Relaxed structures from a DFT study of pyridine adsorbed on GaN(0001), with NH2 on three in four of the top Ga atoms and NH3 on the rest

They can include metastable forms and reference structures, such as a clean host or a free molecule. Learned potentials proposed many of the starting structures, and made any amorphous part.

A slab (C5Ga48H41N61), relaxed in r2SCAN+rVV10 with the first 57 atoms held:
155
Lattice="11.0056 0 0 -5.5028 9.5311 0 0 0 33" pbc="T T F"
H 1.828 0.011 5
H -0.904 1.588 5
H 1.828 3.165 5
H 7.331 3.188 5
H 4.598 4.766 5
H 7.33 6.342 5
H 1.827 6.365 5
H -0.904 7.942 5
H 1.828 9.52 5
N 7.339 0.003 6.02
N 4.586 1.588 5.954
N 10.085 1.588 6.02
N 1.836 3.18 6.02
N 7.339 3.174 6.02
N -0.917 4.766 5.954
N 4.582 4.766 6.02
N -3.667 6.357 6.02
N 1.836 6.351 6.02
N -0.921 7.942 6.02
N 4.586 7.943 5.954
N -3.667 9.528 6.02
Ga 3.708 0.068 6.603
Ga 0.917 1.588 6.64
Ga 6.341 1.589 6.604
Ga 3.708 3.109 6.603
Ga -1.795 3.245 6.604
Ga 0.839 4.766 6.603
Ga 6.42 4.766 6.64
Ga -1.795 6.286 6.603
Ga 3.708 6.422 6.603
Ga 0.917 7.943 6.64
Ga 6.342 7.943 6.603
Ga 3.708 9.463 6.604
N 3.668 0 8.56
N 9.171 0 8.56
N 0.917 1.589 8.56
N 6.42 1.589 8.56
N -1.834 3.177 8.56
N 3.668 3.177 8.56
N 0.917 4.766 8.56
N 6.42 4.766 8.56
N -1.834 6.354 8.56
N 3.668 6.354 8.56
N -4.586 7.943 8.56
N 0.917 7.943 8.56
Ga 1.834 0 9.198
Ga 7.337 0 9.198
Ga -0.917 1.589 9.198
Ga 4.586 1.589 9.198
Ga 1.834 3.177 9.198
Ga 7.337 3.177 9.198
Ga -0.917 4.766 9.198
Ga 4.586 4.766 9.198
Ga -3.668 6.354 9.198
Ga 1.834 6.354 9.198
Ga -0.917 7.943 9.198
Ga 4.586 7.943 9.198
N 1.835 0.004 11.144
N -0.911 1.587 11.138
N 4.586 1.587 11.146
N 1.83 3.172 11.136
N 7.338 3.184 11.137
N -0.919 4.767 11.147
N 4.593 4.766 11.136
N 1.832 6.36 11.137
N 7.334 6.354 11.144
N -0.915 7.94 11.144
N 4.588 7.944 11.146
N 1.83 9.528 11.137
Ga 9.166 0.005 11.781
Ga 0.917 1.588 11.805
Ga 6.429 1.593 11.779
Ga 3.664 3.183 11.775
Ga 9.172 3.17 11.782
Ga 0.923 4.767 11.778
Ga 6.422 4.766 11.804
Ga 3.667 6.349 11.777
Ga -1.839 6.357 11.792
Ga -4.581 7.947 11.791
Ga 0.917 7.944 11.804
Ga -1.834 9.525 11.79
N 9.159 0.007 13.722
N 0.919 1.586 13.745
N 6.435 1.601 13.719
N 3.662 3.188 13.712
N 9.175 3.163 13.725
N 0.927 4.769 13.716
N 6.423 4.767 13.744
N 3.665 6.346 13.715
N -1.845 6.352 13.745
N 0.916 7.944 13.743
N -4.583 7.954 13.744
N -1.826 9.523 13.743
Ga 4.592 1.602 14.273
Ga -0.908 4.756 14.284
Ga 4.573 7.943 14.283
Ga 1.847 0.011 14.41
Ga 7.325 0.004 14.394
Ga -0.91 1.577 14.398
Ga 1.832 3.18 14.395
Ga 7.347 3.188 14.4
Ga 4.586 4.763 14.392
Ga 1.838 6.357 14.394
Ga 7.32 6.357 14.407
Ga -0.91 7.928 14.409
N 7.198 0.077 16.309
N 1.952 0.172 16.307
N 10.097 1.433 16.316
N 4.653 1.697 16.252
N 1.744 3.201 16.311
N 7.473 3.272 16.319
N -0.857 4.678 16.279
N 4.62 4.678 16.307
N 1.902 6.427 16.309
N 7.118 6.414 16.309
N -0.84 7.743 16.311
N 4.468 7.941 16.277
H 4.697 2.699 16.522
H -0.009 4.142 16.546
H 3.579 7.473 16.539
H 5.494 1.189 16.571
H 3.806 1.285 16.646
H 1.847 2.218 16.58
H -1.72 4.206 16.593
H 5.412 5.265 16.582
H -0.791 5.633 16.642
H 1.002 6.825 16.589
H 5.262 7.409 16.645
H 4.488 8.924 16.591
H 8.068 0.444 16.689
H -0.073 1.887 16.677
H 9.342 2.003 16.691
H 7.351 2.337 16.701
H 2.583 3.633 16.692
H 6.665 3.775 16.677
H 3.819 5.17 16.693
H 1.868 5.485 16.69
H -3.642 7.32 16.692
H -1.741 7.541 16.725
H 1.661 8.66 16.675
H 1.076 0.117 16.812
H 7.627 5.707 16.828
H -0.463 8.543 16.807
H -2.877 9.119 16.787
N 3.856 0.257 19.191
H 2.095 1.326 19.175
H 0.22 8.921 19.227
C 5.185 0.332 19.295
C 3.174 1.405 19.269
C 3.773 2.646 19.436
C 5.879 1.525 19.463
H 6.961 1.522 19.52
C 5.158 2.708 19.529
H 3.166 3.543 19.473
H 5.662 3.66 19.638

A slab (C5Ga48H41N61), relaxed in r2SCAN+rVV10 with the first 57 atoms held:
155
Lattice="11.0056 0 0 -5.5028 9.5311 0 0 0 33" pbc="T T F"
H 1.828 0.011 5
H -0.904 1.588 5
H 1.828 3.165 5
H 7.331 3.188 5
H 4.598 4.766 5
H 7.33 6.342 5
H 1.827 6.365 5
H -0.904 7.942 5
H 1.828 9.52 5
N 7.339 0.003 6.02
N 4.586 1.588 5.954
N 10.085 1.588 6.02
N 1.836 3.18 6.02
N 7.339 3.174 6.02
N -0.917 4.766 5.954
N 4.582 4.766 6.02
N -3.667 6.357 6.02
N 1.836 6.351 6.02
N -0.921 7.942 6.02
N 4.586 7.943 5.954
N -3.667 9.528 6.02
Ga 3.708 0.068 6.603
Ga 0.917 1.588 6.64
Ga 6.341 1.589 6.604
Ga 3.708 3.109 6.603
Ga -1.795 3.245 6.604
Ga 0.839 4.766 6.603
Ga 6.42 4.766 6.64
Ga -1.795 6.286 6.603
Ga 3.708 6.422 6.603
Ga 0.917 7.943 6.64
Ga 6.342 7.943 6.603
Ga 3.708 9.463 6.604
N 3.668 0 8.56
N 9.171 0 8.56
N 0.917 1.589 8.56
N 6.42 1.589 8.56
N -1.834 3.177 8.56
N 3.668 3.177 8.56
N 0.917 4.766 8.56
N 6.42 4.766 8.56
N -1.834 6.354 8.56
N 3.668 6.354 8.56
N -4.586 7.943 8.56
N 0.917 7.943 8.56
Ga 1.834 0 9.198
Ga 7.337 0 9.198
Ga -0.917 1.589 9.198
Ga 4.586 1.589 9.198
Ga 1.834 3.177 9.198
Ga 7.337 3.177 9.198
Ga -0.917 4.766 9.198
Ga 4.586 4.766 9.198
Ga -3.668 6.354 9.198
Ga 1.834 6.354 9.198
Ga -0.917 7.943 9.198
Ga 4.586 7.943 9.198
N 1.834 0.003 11.143
N -0.912 1.587 11.138
N 4.585 1.587 11.146
N 1.829 3.172 11.136
N 7.337 3.184 11.137
N -0.92 4.767 11.147
N 4.592 4.766 11.136
N 1.831 6.36 11.137
N 7.333 6.354 11.144
N -0.915 7.94 11.144
N 4.586 7.944 11.146
N 1.829 9.528 11.137
Ga 9.165 0.005 11.781
Ga 0.916 1.588 11.805
Ga 6.428 1.593 11.78
Ga 3.663 3.183 11.776
Ga 9.171 3.17 11.782
Ga 0.922 4.767 11.778
Ga 6.421 4.766 11.804
Ga 3.666 6.349 11.777
Ga -1.84 6.357 11.792
Ga -4.582 7.946 11.79
Ga 0.916 7.944 11.804
Ga -1.835 9.525 11.79
N 9.157 0.006 13.723
N 0.917 1.586 13.744
N 6.433 1.6 13.721
N 3.66 3.187 13.713
N 9.174 3.163 13.725
N 0.926 4.768 13.716
N 6.421 4.767 13.745
N 3.664 6.346 13.716
N -1.847 6.351 13.745
N 0.914 7.944 13.744
N -4.585 7.953 13.742
N -1.827 9.522 13.742
Ga 4.59 1.601 14.275
Ga -0.91 4.756 14.284
Ga 4.572 7.942 14.283
Ga 1.845 0.01 14.407
Ga 7.323 0.003 14.396
Ga 10.094 1.576 14.398
Ga 1.83 3.18 14.394
Ga 7.345 3.188 14.401
Ga 4.584 4.762 14.393
Ga 1.837 6.357 14.394
Ga 7.318 6.357 14.407
Ga -0.912 7.927 14.409
N 7.196 0.075 16.312
N 1.945 0.172 16.303
N 10.095 1.435 16.317
N 4.648 1.696 16.256
N 1.741 3.201 16.31
N 7.471 3.271 16.319
N -0.86 4.68 16.278
N 4.618 4.676 16.308
N 1.901 6.427 16.31
N 7.117 6.414 16.309
N -0.839 7.744 16.311
N 4.468 7.94 16.277
H 4.693 2.698 16.525
H -0.012 4.145 16.546
H 3.579 7.471 16.539
H 5.488 1.188 16.575
H 3.8 1.284 16.648
H 1.843 2.218 16.579
H -1.723 4.207 16.593
H 5.41 5.263 16.584
H -0.796 5.636 16.64
H 1 6.824 16.589
H 5.262 7.408 16.644
H 4.487 8.923 16.591
H 8.065 0.446 16.69
H -0.076 1.891 16.676
H 9.339 2.003 16.69
H 7.348 2.336 16.702
H 2.579 3.632 16.692
H 6.664 3.775 16.678
H 3.817 5.17 16.694
H 1.867 5.485 16.691
H -3.641 7.318 16.693
H -1.74 7.554 16.732
H 1.666 8.658 16.677
H 1.065 0.121 16.803
H 7.625 5.706 16.828
H -0.451 8.543 16.8
H -2.889 9.12 16.79
H 1.95 1.206 19.145
N 3.739 0.185 19.175
H 0.126 8.898 19.231
C 5.064 0.293 19.302
C 3.025 1.312 19.256
C 3.588 2.567 19.448
C 5.723 1.502 19.497
H 2.956 3.446 19.486
H 6.803 1.526 19.573
C 4.969 2.665 19.566
H 5.447 3.628 19.696

A slab (C5Ga48H41N61), relaxed in r2SCAN+rVV10 with the first 57 atoms held:
155
Lattice="11.0056 0 0 -5.5028 9.5311 0 0 0 33" pbc="T T F"
H 1.828 0.011 5
H -0.904 1.588 5
H 1.828 3.165 5
H 7.331 3.188 5
H 4.598 4.766 5
H 7.33 6.342 5
H 1.827 6.365 5
H -0.904 7.942 5
H 1.828 9.52 5
N 7.339 0.003 6.02
N 4.586 1.588 5.954
N 10.085 1.588 6.02
N 1.836 3.18 6.02
N 7.339 3.174 6.02
N -0.917 4.766 5.954
N 4.582 4.766 6.02
N -3.667 6.357 6.02
N 1.836 6.351 6.02
N -0.921 7.942 6.02
N 4.586 7.943 5.954
N -3.667 9.528 6.02
Ga 3.708 0.068 6.603
Ga 0.917 1.588 6.64
Ga 6.341 1.589 6.604
Ga 3.708 3.109 6.603
Ga -1.795 3.245 6.604
Ga 0.839 4.766 6.603
Ga 6.42 4.766 6.64
Ga -1.795 6.286 6.603
Ga 3.708 6.422 6.603
Ga 0.917 7.943 6.64
Ga 6.342 7.943 6.603
Ga 3.708 9.463 6.604
N 3.668 0 8.56
N 9.171 0 8.56
N 0.917 1.589 8.56
N 6.42 1.589 8.56
N -1.834 3.177 8.56
N 3.668 3.177 8.56
N 0.917 4.766 8.56
N 6.42 4.766 8.56
N -1.834 6.354 8.56
N 3.668 6.354 8.56
N -4.586 7.943 8.56
N 0.917 7.943 8.56
Ga 1.834 0 9.198
Ga 7.337 0 9.198
Ga -0.917 1.589 9.198
Ga 4.586 1.589 9.198
Ga 1.834 3.177 9.198
Ga 7.337 3.177 9.198
Ga -0.917 4.766 9.198
Ga 4.586 4.766 9.198
Ga -3.668 6.354 9.198
Ga 1.834 6.354 9.198
Ga -0.917 7.943 9.198
Ga 4.586 7.943 9.198
N 1.834 0.003 11.143
N -0.912 1.585 11.139
N 4.586 1.587 11.146
N 1.83 3.172 11.137
N 7.337 3.183 11.138
N -0.919 4.765 11.146
N 4.592 4.764 11.137
N 1.833 6.359 11.136
N 7.332 6.354 11.143
N -0.915 7.939 11.143
N 4.587 7.944 11.147
N 1.83 9.529 11.137
Ga 9.165 0.004 11.783
Ga 0.916 1.587 11.805
Ga 6.427 1.592 11.782
Ga 3.664 3.182 11.778
Ga 9.171 3.168 11.783
Ga 0.923 4.767 11.778
Ga 6.421 4.766 11.806
Ga 3.667 6.348 11.779
Ga -1.842 6.354 11.787
Ga -4.581 7.946 11.792
Ga 0.919 7.943 11.799
Ga -1.835 9.526 11.787
N 9.157 0.004 13.726
N 0.917 1.586 13.745
N 6.431 1.598 13.724
N 3.661 3.184 13.717
N 9.173 3.161 13.725
N 0.927 4.768 13.717
N 6.422 4.768 13.746
N -1.849 6.348 13.736
N 3.666 6.344 13.719
N 0.92 7.943 13.736
N -4.583 7.955 13.746
N -1.828 9.525 13.737
Ga 4.591 1.598 14.282
Ga -0.911 4.756 14.282
Ga 4.573 7.941 14.287
Ga 1.846 0.014 14.409
Ga 7.323 0.001 14.399
Ga 10.093 1.575 14.4
Ga 1.83 3.179 14.395
Ga 7.345 3.188 14.399
Ga 4.585 4.76 14.396
Ga 1.838 6.356 14.395
Ga 7.321 6.36 14.411
Ga -0.909 7.926 14.383
N 7.186 0.068 16.317
N 1.981 0.165 16.311
N 10.098 1.425 16.316
N 4.627 1.67 16.276
N 1.735 3.198 16.311
N 7.461 3.261 16.319
N -0.858 4.667 16.276
N 4.61 4.662 16.311
N 1.9 6.429 16.312
N 7.124 6.365 16.311
N -0.846 7.719 16.27
N 4.476 7.938 16.281
H 4.663 2.671 16.547
H -0.009 4.13 16.539
H 3.585 7.475 16.546
H 3.765 1.241 16.627
H 5.469 1.159 16.59
H 1.843 2.22 16.591
H -1.72 4.196 16.592
H 5.404 5.244 16.592
H -0.792 5.622 16.641
H 0.994 6.82 16.585
H 4.501 8.922 16.595
H 8.058 0.427 16.7
H -0.076 1.88 16.682
H 9.34 1.985 16.699
H 7.365 2.318 16.689
H 2.567 3.64 16.694
H 6.633 3.733 16.674
H 3.812 5.16 16.696
H 1.869 5.488 16.696
H 5.266 7.404 16.651
H -1.744 7.481 16.671
H 1.645 8.649 16.678
H -2.918 8.999 16.73
H 1.099 0.124 16.809
H 7.582 5.594 16.785
H -3.635 7.215 16.803
H -0.476 8.503 16.795
H 3.433 0.34 19.146
H -2.692 5.809 19.214
N -2.485 7.856 19.154
C -1.985 6.629 19.317
C -1.64 8.882 19.282
C -0.284 8.733 19.545
H 5.86 0.072 19.614
C -0.646 6.373 19.589
H -0.297 5.354 19.701
C 0.225 7.449 19.696
H 1.28 7.29 19.885

A slab (C5Ga48H41N61), relaxed in r2SCAN+rVV10 with the first 57 atoms held:
155
Lattice="11.0056 0 0 -5.5028 9.5311 0 0 0 33" pbc="T T F"
H 1.828 0.011 5
H -0.904 1.588 5
H 1.828 3.165 5
H 7.331 3.188 5
H 4.598 4.766 5
H 7.33 6.342 5
H 1.827 6.365 5
H -0.904 7.942 5
H 1.828 9.52 5
N 7.339 0.003 6.02
N 4.586 1.588 5.954
N 10.085 1.588 6.02
N 1.836 3.18 6.02
N 7.339 3.174 6.02
N -0.917 4.766 5.954
N 4.582 4.766 6.02
N -3.667 6.357 6.02
N 1.836 6.351 6.02
N -0.921 7.942 6.02
N 4.586 7.943 5.954
N -3.667 9.528 6.02
Ga 3.708 0.068 6.603
Ga 0.917 1.588 6.64
Ga 6.341 1.589 6.604
Ga 3.708 3.109 6.603
Ga -1.795 3.245 6.604
Ga 0.839 4.766 6.603
Ga 6.42 4.766 6.64
Ga -1.795 6.286 6.603
Ga 3.708 6.422 6.603
Ga 0.917 7.943 6.64
Ga 6.342 7.943 6.603
Ga 3.708 9.463 6.604
N 3.668 0 8.56
N 9.171 0 8.56
N 0.917 1.589 8.56
N 6.42 1.589 8.56
N -1.834 3.177 8.56
N 3.668 3.177 8.56
N 0.917 4.766 8.56
N 6.42 4.766 8.56
N -1.834 6.354 8.56
N 3.668 6.354 8.56
N -4.586 7.943 8.56
N 0.917 7.943 8.56
Ga 1.834 0 9.198
Ga 7.337 0 9.198
Ga -0.917 1.589 9.198
Ga 4.586 1.589 9.198
Ga 1.834 3.177 9.198
Ga 7.337 3.177 9.198
Ga -0.917 4.766 9.198
Ga 4.586 4.766 9.198
Ga -3.668 6.354 9.198
Ga 1.834 6.354 9.198
Ga -0.917 7.943 9.198
Ga 4.586 7.943 9.198
N 1.837 0.004 11.143
N -0.911 1.585 11.138
N 4.586 1.587 11.147
N 1.831 3.171 11.138
N 7.338 3.181 11.137
N -0.918 4.765 11.145
N 4.591 4.764 11.136
N 1.832 6.36 11.137
N 7.334 6.353 11.143
N -0.914 7.941 11.143
N 4.587 7.944 11.146
N 1.83 9.528 11.138
Ga 9.165 0.004 11.783
Ga 0.918 1.587 11.807
Ga 6.427 1.592 11.783
Ga 3.665 3.181 11.779
Ga 9.172 3.168 11.781
Ga 0.924 4.766 11.777
Ga 6.42 4.763 11.799
Ga 3.667 6.348 11.778
Ga -1.838 6.356 11.786
Ga -4.581 7.948 11.788
Ga 0.917 7.943 11.805
Ga -1.833 9.525 11.793
N 9.158 0.005 13.725
N 0.92 1.584 13.748
N 6.432 1.598 13.726
N 3.662 3.184 13.719
N 9.175 3.161 13.723
N 0.928 4.767 13.716
N 6.421 4.762 13.736
N 3.667 6.344 13.717
N -1.841 6.351 13.736
N 0.917 7.943 13.744
N -4.583 7.957 13.738
N -1.825 9.523 13.747
Ga 4.591 1.6 14.288
Ga -0.909 4.755 14.28
Ga 4.575 7.941 14.283
Ga 1.848 0.01 14.415
Ga 7.324 0.002 14.4
Ga -0.91 1.576 14.399
Ga 1.831 3.179 14.396
Ga 7.346 3.188 14.398
Ga 4.588 4.761 14.396
Ga 1.839 6.356 14.394
Ga 7.321 6.354 14.385
Ga -0.91 7.925 14.407
N 7.192 0.074 16.316
N 1.954 0.175 16.316
N 10.098 1.436 16.318
N 4.638 1.688 16.281
N 1.733 3.207 16.311
N 7.476 3.27 16.315
N -0.866 4.683 16.274
N 4.621 4.672 16.312
N 1.903 6.428 16.31
N 7.109 6.408 16.272
N -0.846 7.734 16.309
N 4.474 7.938 16.278
H 4.684 2.691 16.545
H -0.017 4.15 16.544
H 3.584 7.472 16.542
H 5.478 1.174 16.595
H 1.839 2.228 16.593
H -1.73 4.21 16.587
H 5.413 5.261 16.585
H -0.806 5.643 16.628
H 1.001 6.824 16.588
H 5.269 7.402 16.639
H 4.497 8.921 16.594
H 8.057 0.448 16.698
H 3.781 1.271 16.652
H -0.082 1.909 16.677
H 9.332 1.995 16.688
H 7.345 2.337 16.698
H 2.564 3.648 16.697
H 6.679 3.786 16.679
H 3.82 5.168 16.696
H 1.869 5.487 16.692
H -3.659 7.31 16.663
H -1.751 7.549 16.723
H 1.665 8.657 16.682
H 1.064 0.162 16.801
H 7.608 5.705 16.806
H -0.45 8.523 16.808
H -2.928 9.072 16.803
H -1.113 6.55 19.123
N -2.874 7.614 19.195
C -2.188 6.469 19.265
H -4.735 8.485 19.309
C -4.196 7.543 19.367
H -2.172 4.333 19.508
C -2.779 5.23 19.48
C 6.848 5.172 19.641
C 6.125 6.355 19.593
H 5.048 6.359 19.708
H 6.348 4.223 19.793
